Relaxed structures from a DFT study of interstitial H near the interface of amorphous Al2O3 on amorphous InGaZnO4

They can include metastable forms and reference structures, such as a clean host or a free molecule. Learned potentials proposed many of the starting structures, and made any amorphous part.

A periodic cell (Al52Ga20HIn20O158Zn20, charge -1), relaxed in r2SCAN:
271
Lattice="11 0 0 0 11 0 0 0 25.6374" pbc="T T T"
O 7.581 9.504 0.213
O 0.29 9.934 0.216
Ga 8.277 3.782 0.332
In 2.551 3.966 0.513
O 5.676 7.183 0.612
Zn 3.574 0.563 0.735
Zn 7.026 0.29 0.764
Ga 5.674 5.308 1.093
O 8.94 5.364 1.084
In 3.562 7.534 1.098
O 1.384 7.739 1.133
In 9.417 9.109 1.064
O 5.848 3.256 1.177
In 10.937 6.162 1.216
O 3.82 5.407 1.304
O 9.076 2.689 1.604
O 3.336 9.816 1.593
O 0.391 0.981 1.74
O 3.081 2.233 1.659
Zn 10.977 2.907 1.669
Zn 1.456 9.666 1.857
O 0.932 4.485 2.178
O 5.795 0.317 2.347
O 8.75 10.665 2.398
O 9.627 7.568 2.539
Ga 5.77 2.149 2.586
O 6.373 5.569 2.86
Zn 8.42 5.846 2.969
Ga 10.332 0.321 3.083
O 4.275 7.707 3.098
Ga 2.817 2.053 3.459
Zn 8.841 2.905 3.52
O 0.362 9.747 3.489
In 4.244 9.89 3.51
O 1.022 6.735 3.686
O 7.146 2.12 3.812
O 4.568 2.713 3.9
Zn 4.965 4.729 3.998
Ga 1.307 4.892 3.989
Ga 10.705 7.998 3.997
O 2.868 0.374 4.142
In 7.346 10.948 4.129
O 9.367 4.586 4.238
Zn 2.843 7.14 4.291
In 6.015 7.338 4.319
O 1.583 3.025 4.356
O 10.077 1.496 4.464
O 6.006 9.403 4.46
O 3.176 5.212 4.579
O 7.928 6.907 4.985
Zn 1.567 10.21 5.047
O 2.934 8.858 5.14
O 8.758 10.068 5.428
Ga 5.68 2.455 5.516
O 6.154 4.256 5.533
Zn 0.102 2.988 5.675
O 10.656 8.157 5.799
O 6.525 0.903 5.917
O 0.829 4.944 5.91
In 8.282 4.998 5.961
O 5.04 6.843 6.15
In 2.768 4.118 6.434
In 9.75 0.561 6.452
O 4.099 2.375 6.596
In 8.636 8.26 6.585
Zn 0.264 6.558 6.779
O 0.818 10.783 6.754
O 9.693 2.657 7.011
In 3.85 8.312 6.96
Zn 2.689 0.959 7.107
O 1.47 2.568 7.189
O 4.113 10.43 7.348
Zn 5.646 5.415 7.382
O 9.376 6.328 7.397
O 1.732 7.692 7.644
In 6.303 10.849 7.662
O 7.397 4.448 7.793
O 7.003 8.854 7.81
Ga 0.791 9.304 7.9
O 8.396 0.434 8.103
O 3.997 4.542 8.095
In 8.056 2.564 8.475
Ga 4.372 2.723 8.549
O 6.034 1.872 8.617
O 10.096 9.053 8.65
In 0.227 3.076 8.806
Zn 8.501 5.539 9.017
O 3.258 1.22 9.147
O 4.17 8.345 9.079
Ga 3.818 10.251 9.247
O 5.948 6.118 9.301
O 1.912 9.798 9.374
O 9.403 3.83 9.625
Zn 2.263 7.629 9.611
O 10.838 1.214 9.712
In 6.301 8.162 9.661
In 9.284 10.876 9.942
O 1.737 3.869 10.013
O 5.583 10.433 9.961
Zn 1.557 0.548 10.126
Ga 10.002 7.889 10.154
Ga 4.703 5.258 10.323
O 8.334 7.051 10.272
O 4.585 3.382 10.406
O 0.524 6.935 10.426
Zn 6.054 1.37 10.55
O 8.009 1.493 10.585
O 3.219 6.385 10.787
Ga 2.911 2.95 11.184
O 9.802 9.364 11.328
In 9.218 2.825 11.601
In 1.297 5.323 11.574
O 2.179 1.365 11.745
O 3.386 9.316 11.844
Zn 7.542 6.212 11.944
Ga 4.234 7.466 12.006
O 5.905 8.434 11.996
O 10.96 3.702 12.148
O 5.447 5.872 12.053
Zn 5.082 10.3 12.163
O 5.201 1.216 12.269
O 8.128 4.458 12.419
O 2.875 4.172 12.551
O 10.124 1.141 12.832
Ga 0.949 1.28 13.083
Ga 9.822 8.882 13.093
O 8.343 7.679 13.255
Ga 2.314 9.13 13.334
Zn 4.393 4.829 13.442
O 0.592 8.261 13.454
O 3.276 7.345 13.554
Ga 5.947 1.982 13.7
O 0.665 5.549 13.687
Ga 6.73 8.414 13.745
O 7.772 2.154 13.928
Al 10.991 3.969 13.878
O 1.521 10.758 13.969
O 5.893 3.776 14.121
Al 7.784 4.025 14.081
O 6.366 10.17 14.052
O 0.967 2.592 14.371
Al 0.717 6.947 14.648
O 9.515 9.897 14.588
In 9.316 1.012 14.798
O 9.497 3.876 14.866
O 7.492 5.578 15.043
O 3.116 9.229 15.154
Al 3.659 7.503 15.35
O 5.776 7.622 15.258
O 5.247 1.298 15.352
O 4.171 5.691 15.383
O 10.274 7.227 15.61
Al 1.946 10.416 15.689
Al 6.25 10.852 15.652
O 3.017 3.383 15.836
Al 5.873 5.798 15.832
O 2.007 6.744 15.791
H 5.908 3.531 15.985
Al 8.72 6.465 16.006
Al 9.859 8.954 16.04
Al 1.302 2.534 16.134
Al 2.547 5.047 16.148
O 2.387 1.045 16.22
O 7.852 0.271 16.269
Al 3.938 2.005 16.277
O 8.241 8.202 16.395
O 0.454 9.714 16.439
O 10.542 1.854 16.456
O 0.692 4.256 16.471
Al 9.848 3.577 16.697
O 5.843 4.146 16.74
O 5.551 9.742 16.819
Al 6.564 8.226 16.975
O 8.083 2.799 17.23
O 8.95 5.154 17.205
O 3.961 7.686 17.318
O 6.631 6.395 17.421
Al 7.358 4.342 17.652
O 2.705 10.199 17.72
Al 7.9 1.147 17.804
O 2.626 5.209 17.915
Al 4.188 9.332 17.861
O 4.206 1.751 17.978
O 1.523 2.487 18.121
Al 0.958 9.566 18.155
Al 2.555 0.984 18.398
Al 2.764 6.883 18.373
Al 1.131 4.321 18.498
O 10.271 3.477 18.561
O 1.381 7.93 18.577
O 6.488 0.537 18.678
O 6.794 8.517 18.745
O 10.202 9.088 18.655
O 9.323 0.804 18.798
Al 10.861 1.797 18.78
O 0.861 0.194 18.913
O 0.107 5.742 18.88
Al 7.216 6.796 19.18
Al 9.473 5.031 19.278
Al 10.694 7.417 19.31
O 7.487 4.714 19.361
O 8.945 6.814 19.387
Al 5.108 1.465 19.525
O 4.555 9.344 19.639
Al 9.472 10.299 19.725
Al 6.383 9.962 19.831
O 3.467 6.768 19.994
O 3.291 0.851 20.055
O 1.849 4.256 20.308
O 5.949 6.371 20.347
O 0.435 1.904 20.539
O 5.973 2.78 20.458
O 7.984 10.199 20.564
Al 0.973 0.188 20.822
Al 6.141 4.605 20.799
Al 4.863 7.746 20.782
O 5.565 0.324 20.913
O 2.016 9.717 20.855
O 9.789 4.687 20.992
Al 2.939 5.459 21.044
O 0.103 7.447 21.031
Al 3.736 10.363 21.061
O 10.424 10.395 21.157
Al 1.31 3.045 21.486
O 6.225 8.757 21.463
O 4.365 4.549 21.612
Al 6.591 1.643 21.849
Al 1.639 8.164 21.802
Al 0.074 5.772 21.867
O 3.646 8.374 22.008
O 1.866 6.304 22.169
Al 7.581 9.619 22.187
O 8.25 2.343 22.262
O 7.173 4.863 22.302
Al 8.846 4.202 22.421
O 2.684 2.468 22.509
O 1.028 0.426 22.611
O 0.501 4.034 22.671
O 3.872 10.95 22.824
Al 4.136 3.378 22.929
Al 10.595 10.239 22.944
O 6.973 0.108 23.037
O 9.05 9.081 23.031
O 5.602 2.408 23.135
O 9.778 5.948 23.114
O 0.747 8.832 23.292
Al 2.486 0.889 23.363
O 5.014 6.473 23.475
Al 4.149 7.946 23.641
Al 6.553 5.78 23.705
Al 9.269 7.463 23.801
Al 5.353 10.855 23.811
Al 8.709 1.75 23.893
O 9.99 0.552 24.205
O 9.316 3.56 24.189
O 7.561 7.176 24.194
O 5.37 9.137 24.263
Al 0.095 3.975 24.356
O 4.048 3.501 24.688
O 2.828 8.053 24.759
O 2.168 0.59 25.02
Al 5.709 2.671 25.038
Al 1.043 8.393 25.034
O 6.667 4.617 25.073
O 7.505 1.982 25.189
O 0.977 5.196 25.231
Al 6.567 8.244 25.224
O 5.203 0.849 25.266
O 0.574 2.607 25.35
O 10.259 7.676 25.251
Al 0.453 0.772 25.528

A periodic cell (Al52Ga20HIn20O158Zn20, charge -1), relaxed in HSE06:
271
Lattice="11 0 0 0 11 0 0 0 25.6374" pbc="T T T"
Ga 8.295 3.746 0.319
O 7.592 9.471 0.256
O 0.269 9.915 0.259
In 2.591 3.968 0.495
Zn 6.863 0.222 0.624
O 5.706 7.184 0.623
Zn 3.595 0.537 0.704
Ga 5.701 5.313 1.093
O 8.981 5.33 1.057
In 10.953 6.138 1.131
In 3.592 7.528 1.079
O 1.397 7.702 1.103
In 9.419 9.083 1.111
O 5.878 3.235 1.19
O 3.847 5.409 1.296
O 3.07 2.232 1.616
O 9.084 2.695 1.628
Zn 10.992 2.89 1.644
O 3.359 9.756 1.555
O 0.399 0.966 1.756
Zn 1.491 9.628 1.834
O 5.645 0.316 2.172
O 0.917 4.495 2.173
O 9.691 7.497 2.542
Ga 5.83 2.08 2.569
O 8.868 10.514 2.602
O 6.421 5.578 2.871
Zn 8.464 5.76 2.926
O 4.389 7.713 3.077
Ga 10.435 0.286 3.154
Ga 2.88 2.026 3.415
In 4.381 9.895 3.409
Zn 8.851 2.817 3.547
O 0.464 9.7 3.499
O 1.179 6.753 3.684
O 7.192 1.932 3.789
O 4.637 2.662 3.883
Ga 1.415 4.904 3.933
O 2.957 0.327 4.031
Zn 5.071 4.67 4.011
Ga 10.807 7.944 3.958
O 1.676 3.024 4.325
O 9.278 4.53 4.268
Zn 2.993 7.125 4.301
In 6.077 7.363 4.349
O 6.165 9.422 4.325
In 7.565 10.909 4.345
O 10.129 1.459 4.524
O 3.272 5.178 4.544
Zn 1.725 10.142 4.99
O 7.911 6.922 5.139
O 3.111 8.838 5.14
Ga 5.661 2.368 5.543
O 6.209 4.147 5.548
Zn 0.07 2.994 5.588
O 10.651 8.072 5.736
O 0.865 4.939 5.818
O 8.886 10.15 5.756
O 6.548 0.865 6.002
In 8.276 4.992 6.004
O 5.057 6.853 6.151
In 2.777 4.021 6.316
O 4.078 2.292 6.569
Zn 0.329 6.544 6.735
In 8.735 8.252 6.709
O 0.995 10.687 6.676
In 9.934 0.588 6.807
O 9.624 2.717 6.981
In 3.895 8.32 7.005
Zn 2.644 0.932 7.148
O 1.427 2.582 7.093
Zn 5.608 5.415 7.421
O 9.457 6.27 7.408
O 4.162 10.407 7.379
O 1.771 7.709 7.641
O 7.395 4.492 7.839
In 6.342 10.837 7.767
O 7.033 8.824 7.875
Ga 0.857 9.329 7.943
O 3.943 4.49 7.966
O 8.352 0.456 8.291
In 8.023 2.586 8.498
Ga 4.339 2.722 8.544
O 10.141 8.974 8.564
O 6.019 1.925 8.661
In 0.232 3.014 8.741
O 10.921 0.92 8.823
Zn 8.577 5.525 9.026
O 3.217 1.231 9.1
O 4.148 8.377 9.112
O 5.832 6.15 9.304
Ga 3.796 10.294 9.264
O 1.907 9.818 9.436
O 9.458 3.79 9.615
Zn 2.219 7.628 9.632
In 6.244 8.168 9.693
O 5.6 10.451 9.898
In 9.44 0.083 10.118
O 1.597 3.82 10.059
Ga 9.95 7.91 10.12
Zn 1.4 0.584 10.219
O 8.297 7.035 10.231
O 4.501 3.455 10.359
Ga 4.654 5.306 10.402
O 0.445 6.915 10.423
Zn 6.09 1.333 10.582
O 8.028 1.612 10.652
O 3.163 6.422 10.803
Ga 2.885 2.979 11.195
O 9.624 9.334 11.293
O 10.781 0.994 11.457
In 9.194 2.965 11.642
In 1.176 5.296 11.618
O 2.363 1.353 11.75
O 3.359 9.34 11.885
Zn 7.489 6.279 11.977
Ga 4.183 7.522 12.013
O 5.864 8.484 11.975
O 5.402 5.939 12.057
O 5.251 1.24 12.286
O 10.91 3.656 12.347
O 8.092 4.543 12.434
Zn 4.979 10.354 12.351
O 2.836 4.253 12.499
Ga 0.929 1.272 12.956
Ga 9.74 8.874 13.083
O 8.242 7.706 13.237
Ga 2.239 9.117 13.343
O 0.505 8.249 13.426
H 10.101 1.188 13.501
Zn 4.319 4.892 13.46
O 3.235 7.351 13.555
Ga 5.922 2.051 13.74
O 0.612 5.578 13.663
O 7.76 2.193 13.848
Ga 6.651 8.437 13.783
O 1.434 10.74 13.896
O 5.845 3.858 14.071
Al 0.065 3.97 14.12
Al 7.751 4.044 14.093
O 6.218 10.18 14.104
O 1.027 2.491 14.325
O 9.406 9.869 14.572
Al 0.644 6.956 14.651
O 9.436 3.836 14.905
In 9.244 1.053 14.976
O 7.454 5.553 15.088
O 3.031 9.232 15.138
O 5.726 7.594 15.251
O 5.307 1.446 15.424
O 4.102 5.696 15.386
Al 3.606 7.51 15.359
O 10.188 7.199 15.599
Al 1.854 10.449 15.627
Al 6.153 10.916 15.7
Al 5.808 5.662 15.844
O 1.946 6.763 15.78
O 3.07 3.392 15.875
Al 9.802 8.931 16.008
Al 1.41 2.509 16.089
O 0.67 4.249 16.091
Al 2.444 5.041 16.118
Al 8.633 6.465 16.073
O 7.789 0.288 16.303
O 2.211 0.971 16.341
O 8.185 8.21 16.41
O 0.4 9.67 16.402
Al 4.586 2.748 16.46
O 10.54 1.891 16.571
Al 9.828 3.594 16.708
O 5.729 4.087 16.824
O 5.51 9.734 16.823
Al 6.494 8.196 16.952
O 8.925 5.148 17.244
O 8.064 2.805 17.281
O 3.931 7.666 17.313
O 6.628 6.37 17.397
Al 7.272 4.329 17.65
Al 7.862 1.161 17.844
O 2.701 10.159 17.764
O 2.5 5.211 17.888
Al 4.163 9.309 17.871
O 4.27 1.913 17.967
O 1.542 2.586 18.091
Al 0.953 9.584 18.114
Al 2.605 1.038 18.177
Al 2.708 6.877 18.355
O 10.32 3.534 18.537
Al 10.874 1.799 18.632
O 1.351 7.944 18.582
O 6.451 0.529 18.687
Al 1.145 4.301 18.682
O 6.714 8.486 18.735
O 10.192 9.101 18.651
O 9.3 0.831 18.797
O 0.839 0.215 18.855
O 0.115 5.754 18.948
Al 9.451 5.057 19.248
Al 7.193 6.781 19.167
Al 10.681 7.446 19.321
O 7.457 4.74 19.362
O 8.929 6.834 19.365
Al 5.083 1.5 19.512
O 4.537 9.346 19.655
Al 9.475 10.324 19.696
Al 6.361 9.96 19.818
O 3.31 0.879 19.93
O 3.453 6.745 19.961
O 1.882 4.246 20.375
O 5.942 6.388 20.372
O 0.446 1.933 20.463
O 5.975 2.801 20.466
O 7.977 10.172 20.52
Al 0.958 0.22 20.742
Al 6.147 4.624 20.807
Al 4.841 7.765 20.754
O 5.551 0.353 20.915
O 2.025 9.756 20.867
O 9.76 4.713 20.976
O 0.089 7.481 21.047
Al 3.72 10.446 20.971
Al 2.947 5.484 21.076
O 10.418 10.419 21.133
Al 1.304 2.999 21.499
O 6.195 8.785 21.471
O 4.372 4.575 21.645
Al 6.596 1.667 21.826
Al 0.054 5.78 21.837
Al 1.644 8.18 21.796
O 3.609 8.276 22.01
Al 7.589 9.619 22.148
O 1.826 6.295 22.168
O 8.259 2.346 22.258
O 7.183 4.86 22.318
Al 8.861 4.198 22.413
O 2.693 2.463 22.531
O 1.001 0.488 22.558
O 0.446 3.986 22.65
O 3.842 10.927 22.768
Al 4.147 3.376 22.926
Al 10.602 10.261 22.904
O 6.994 0.111 23.011
O 9.052 9.082 23.005
O 5.616 2.417 23.125
O 9.79 5.944 23.117
Al 2.466 0.862 23.339
O 0.757 8.873 23.296
O 5.036 6.469 23.569
Al 4.155 7.935 23.635
Al 6.575 5.772 23.72
Al 5.344 10.844 23.707
Al 9.285 7.472 23.777
Al 8.701 1.726 23.876
O 9.989 0.533 24.2
O 9.311 3.54 24.203
O 7.584 7.173 24.193
O 5.381 9.145 24.248
Al 0.097 3.92 24.338
O 4.075 3.505 24.687
O 2.838 8.057 24.76
O 2.152 0.535 24.997
Al 5.722 2.67 25.023
Al 1.05 8.407 25.025
O 6.689 4.614 25.1
O 5.182 0.839 25.168
O 7.502 1.961 25.181
O 1.008 5.124 25.212
O 10.262 7.681 25.244
Al 6.573 8.232 25.2
O 0.561 2.563 25.347
Al 0.447 0.743 25.532

A periodic cell (Al52Ga20HIn20O158Zn20, net moment 1 μB), relaxed in HSE06:
271
Lattice="11 0 0 0 11 0 0 0 25.6374" pbc="T T T"
O 7.568 9.477 0.213
O 0.255 9.918 0.223
Ga 8.291 3.776 0.309
In 2.57 3.964 0.496
O 5.674 7.203 0.626
Zn 6.932 0.246 0.682
Zn 3.536 0.562 0.685
In 9.398 9.089 1.042
Ga 5.67 5.32 1.063
O 8.966 5.351 1.077
In 3.559 7.533 1.071
O 1.378 7.726 1.117
O 5.825 3.239 1.166
In 10.943 6.147 1.164
O 3.82 5.411 1.282
O 3.046 2.225 1.646
O 9.076 2.702 1.605
Zn 10.985 2.898 1.628
O 3.322 9.83 1.596
O 0.379 0.966 1.722
Zn 1.443 9.66 1.827
O 0.916 4.488 2.184
O 5.802 0.311 2.332
O 8.776 10.603 2.44
O 9.647 7.558 2.513
Ga 5.789 2.134 2.567
O 6.359 5.582 2.842
Zn 8.423 5.835 2.933
Ga 10.341 0.306 3.072
O 4.259 7.72 3.075
Ga 2.827 2.041 3.446
Zn 8.842 2.889 3.512
O 0.387 9.745 3.489
In 4.237 9.897 3.485
O 1.044 6.731 3.703
O 7.147 2.095 3.811
O 4.582 2.693 3.88
Zn 4.974 4.702 3.967
Ga 1.336 4.892 3.974
Ga 10.729 7.995 3.952
In 7.343 10.935 4.102
O 2.886 0.374 4.159
O 9.313 4.578 4.249
Zn 2.856 7.138 4.28
In 5.984 7.346 4.273
O 1.622 3.032 4.364
O 6 9.403 4.408
O 10.103 1.486 4.46
O 3.198 5.206 4.577
O 7.88 6.92 4.95
Zn 1.576 10.199 5.049
O 2.941 8.849 5.144
O 8.73 10.094 5.441
Ga 5.698 2.445 5.491
O 6.158 4.249 5.515
Zn 0.131 2.995 5.675
O 10.609 8.148 5.747
O 6.537 0.899 5.916
O 0.854 4.949 5.906
In 8.236 5.037 5.93
O 5.047 6.873 6.128
In 9.756 0.564 6.428
In 2.791 4.097 6.405
In 8.601 8.256 6.5
O 4.146 2.384 6.6
Zn 0.249 6.578 6.736
O 0.795 10.766 6.749
In 3.846 8.318 6.947
O 9.748 2.63 7.037
Zn 2.757 0.978 7.095
O 1.508 2.57 7.193
O 9.346 6.364 7.349
O 4.139 10.423 7.309
Zn 5.634 5.432 7.367
O 1.702 7.72 7.656
In 6.341 10.853 7.65
O 7.417 4.469 7.767
O 7.058 8.863 7.794
Ga 0.816 9.345 7.95
O 8.417 0.473 8.087
O 3.999 4.545 8.051
In 8.081 2.6 8.458
Ga 4.424 2.746 8.564
O 6.088 1.908 8.671
In 0.241 3.057 8.789
O 10.153 9.123 8.768
Zn 8.498 5.61 8.988
O 4.189 8.351 9.042
O 3.328 1.214 9.117
Ga 3.876 10.254 9.202
O 5.965 6.15 9.283
O 1.976 9.818 9.379
O 9.423 3.875 9.597
Zn 2.25 7.625 9.617
In 6.304 8.192 9.635
O 10.923 1.197 9.689
O 5.684 10.403 9.817
In 9.349 10.905 9.87
Zn 1.655 0.58 10.122
O 1.64 3.919 10.054
Ga 4.708 5.321 10.324
O 8.343 7.114 10.284
Ga 10.003 7.968 10.266
O 4.532 3.462 10.387
O 0.499 6.976 10.506
Zn 6.173 1.252 10.566
O 8.133 1.511 10.607
O 3.225 6.424 10.775
Ga 2.886 3.056 11.181
O 9.773 9.474 11.446
In 9.192 2.994 11.578
In 1.198 5.33 11.649
O 2.259 1.422 11.725
O 3.383 9.332 11.897
O 5.442 5.915 12.028
Zn 7.501 6.282 11.972
Ga 4.23 7.5 12.007
O 5.894 8.474 12.015
O 5.299 1.194 12.261
O 10.941 3.627 12.307
O 8.127 4.542 12.437
Zn 5.012 10.314 12.393
H 10.049 0.186 12.467
O 2.825 4.241 12.562
O 10.258 1.042 12.86
Ga 1.149 1.271 13.135
Ga 9.781 8.832 13.202
O 8.282 7.712 13.284
Zn 4.385 4.862 13.431
Ga 2.308 9.066 13.386
O 3.276 7.316 13.548
O 0.553 8.252 13.508
Ga 5.979 1.987 13.728
O 0.551 5.593 13.678
O 7.835 2.136 13.827
Ga 6.67 8.428 13.808
O 5.904 3.795 14.028
O 1.591 10.724 13.971
Al 0.044 3.973 14.083
Al 7.773 4.028 14.086
O 6.262 10.18 14.123
O 0.988 2.51 14.398
O 9.506 9.944 14.64
Al 0.648 6.942 14.714
In 9.286 1.067 14.932
O 9.448 3.781 14.89
O 7.478 5.543 15.077
O 3.125 9.185 15.161
O 5.742 7.579 15.263
O 5.334 1.432 15.417
O 4.145 5.659 15.374
Al 3.663 7.466 15.36
O 10.198 7.225 15.658
Al 1.981 10.399 15.728
Al 6.183 10.907 15.723
O 1.99 6.734 15.782
O 3.082 3.376 15.878
Al 5.842 5.66 15.855
Al 1.418 2.514 16.146
Al 2.478 5.023 16.131
Al 8.626 6.48 16.099
Al 9.835 8.965 16.114
O 0.677 4.25 16.15
O 7.819 0.282 16.297
O 2.245 0.983 16.351
O 8.186 8.24 16.393
O 0.474 9.649 16.414
O 10.536 1.861 16.512
Al 4.607 2.736 16.455
Al 9.842 3.576 16.708
O 5.756 4.076 16.81
O 5.525 9.726 16.833
Al 6.509 8.197 16.963
O 8.936 5.126 17.23
O 8.084 2.786 17.274
O 3.967 7.633 17.33
O 6.675 6.368 17.385
Al 7.293 4.301 17.65
O 2.725 10.138 17.712
Al 7.887 1.143 17.839
O 2.533 5.193 17.899
Al 4.186 9.281 17.878
O 4.29 1.913 17.967
O 1.539 2.567 18.1
Al 0.982 9.568 18.127
Al 2.631 1.037 18.186
Al 2.733 6.859 18.369
O 10.321 3.501 18.534
O 1.372 7.93 18.59
O 10.185 9.082 18.584
O 6.472 0.518 18.683
Al 10.885 1.781 18.684
Al 1.149 4.298 18.662
O 6.729 8.473 18.741
O 9.325 0.802 18.792
O 0.871 0.198 18.856
O 0.112 5.737 18.907
Al 9.455 5.038 19.24
Al 7.202 6.765 19.173
O 8.939 6.821 19.349
Al 10.69 7.422 19.299
O 7.466 4.726 19.357
Al 5.104 1.486 19.511
O 4.543 9.329 19.654
Al 9.475 10.287 19.683
Al 6.369 9.945 19.823
O 3.331 0.856 19.918
O 3.459 6.732 19.978
O 1.865 4.245 20.368
O 5.944 6.37 20.365
O 0.447 1.91 20.475
O 5.979 2.786 20.472
O 7.986 10.16 20.525
Al 0.968 0.194 20.745
Al 6.143 4.607 20.808
Al 4.847 7.748 20.765
O 5.56 0.334 20.909
O 2.041 9.743 20.856
O 9.767 4.7 20.965
O 0.097 7.463 21.022
Al 3.739 10.43 20.981
Al 2.944 5.468 21.084
O 10.435 10.371 21.106
Al 1.292 3.001 21.498
O 6.203 8.768 21.466
O 4.368 4.556 21.648
Al 6.593 1.65 21.836
Al 0.055 5.774 21.834
Al 1.647 8.169 21.788
O 3.611 8.281 22.008
O 1.826 6.29 22.172
Al 7.581 9.615 22.156
O 8.251 2.345 22.26
O 7.175 4.853 22.314
Al 8.857 4.201 22.407
O 2.681 2.451 22.512
O 0.993 0.462 22.551
O 0.445 3.992 22.652
O 3.851 10.934 22.775
Al 4.135 3.355 22.926
Al 10.595 10.242 22.892
O 6.984 0.104 23.017
O 9.051 9.078 23.001
O 5.595 2.38 23.137
O 9.775 5.939 23.099
Al 2.458 0.855 23.323
O 0.752 8.855 23.28
O 5.023 6.468 23.562
Al 4.14 7.934 23.636
Al 6.564 5.771 23.71
Al 5.341 10.852 23.744
Al 9.272 7.463 23.769
Al 8.693 1.735 23.88
O 9.981 0.539 24.183
O 9.303 3.551 24.201
O 7.57 7.173 24.185
O 5.359 9.143 24.241
Al 0.088 3.941 24.34
O 4.052 3.482 24.685
O 2.823 8.063 24.763
O 2.132 0.544 24.977
Al 5.704 2.647 25.03
Al 1.033 8.4 25.015
O 6.681 4.628 25.1
O 5.186 0.819 25.233
O 7.492 1.968 25.182
O 0.987 5.142 25.226
O 10.26 7.668 25.227
Al 6.548 8.232 25.189
O 0.561 2.576 25.334
Al 0.424 0.751 25.5
